Relaxed crystal structures

YIrAs (Pnma), relaxed in r2SCAN:
{"group": "Pnma", "cell": {"a": 6.975, "b": 4.255, "c": 7.58}, "sites": [["Y", "4c", -0.001, 0.25, 0.6968], ["Ir", "4c", 0.1986, 0.25, 0.0831], ["As", "4c", 0.3113, 0.25, 0.4044]]}

YPt2As (Pnma), relaxed in r2SCAN:
{"group": "Pnma", "cell": {"a": 7.741, "b": 6.975, "c": 5.542}, "sites": [["Y", "4c", 0.0296, 0.25, 0.1432], ["Pt", "8d", 0.2142, 0.0417, 0.575], ["As", "4c", 0.3925, 0.25, 0.8575]]}

YHfAs (I4/mmm), relaxed in r2SCAN:
{"group": "I4/mmm", "cell": {"a": 4.068, "c": 15.862}, "sites": [["Y", "4e", 0, 0, 0.3222], ["Hf", "4c", 0, 0.5, 0], ["As", "4e", 0, 0, 0.1293]]}

Y2PtAs (Cmcm), relaxed in r2SCAN:
{"group": "Cmcm", "cell": {"a": 3.974, "b": 22.681, "c": 4.191}, "sites": [["Y", "4c", 0, 0.4351, 0.25], ["Y", "4c", 0, 0.1825, 0.25], ["Pt", "4c", 0, 0.0425, 0.25], ["As", "4c", 0, 0.3108, 0.25]]}

Y6Pt7As5 (P-62m), relaxed in r2SCAN:
{"group": "P-62m", "cell": {"a": 7.468, "c": 7.568}, "sites": [["Y", "6i", 0.3297, 0, 0.2546], ["Pt", "1a", 0, 0, 0], ["Pt", "1b", 0, 0, 0.5], ["Pt", "2c", "1/3", "2/3", 0], ["Pt", "3g", 0.6554, 0, 0.5], ["As", "2d", "1/3", "2/3", 0.5], ["As", "3f", 0.6657, 0, 0]]}

Y8Pt7As5 (P4/mmm), relaxed in r2SCAN:
{"group": "P4/mmm", "cell": {"a": 4.101, "c": 25.802}, "sites": [["Y", "1a", 0, 0, 0], ["Pt", "1c", 0.5, 0.5, 0], ["Pt", "4i", 0, 0.5, 0.0798], ["Y", "2g", 0, 0, 0.1659], ["Pt", "2h", 0.5, 0.5, 0.154], ["As", "2g", 0, 0, 0.276], ["Y", "2h", 0.5, 0.5, 0.2699], ["Y", "2g", 0, 0, 0.3873], ["As", "2h", 0.5, 0.5, 0.3864], ["As", "1b", 0, 0, 0.5], ["Y", "1d", 0.5, 0.5, 0.5]]}

Y7Pt8As5 (P4/mmm), relaxed in r2SCAN:
{"group": "P4/mmm", "cell": {"a": 4.132, "c": 23.758}, "sites": [["Pt", "2f", 0, 0.5, 0], ["Y", "2g", 0, 0, 0.0839], ["Pt", "2h", 0.5, 0.5, 0.086], ["Pt", "4i", 0, 0.5, 0.1715], ["Y", "2g", 0, 0, 0.2599], ["As", "2h", 0.5, 0.5, 0.2467], ["As", "2g", 0, 0, 0.3787], ["Y", "2h", 0.5, 0.5, 0.3784], ["Y", "1b", 0, 0, 0.5], ["As", "1d", 0.5, 0.5, 0.5]]}

Y3Pt3As2 (P-62m), relaxed in r2SCAN:
{"group": "P-62m", "cell": {"a": 6.776, "c": 4.056}, "sites": [["Y", "3g", 0.6378, 0, 0.5], ["Pt", "3f", 0.2395, 0, 0], ["As", "2c", "1/3", "2/3", 0]]}
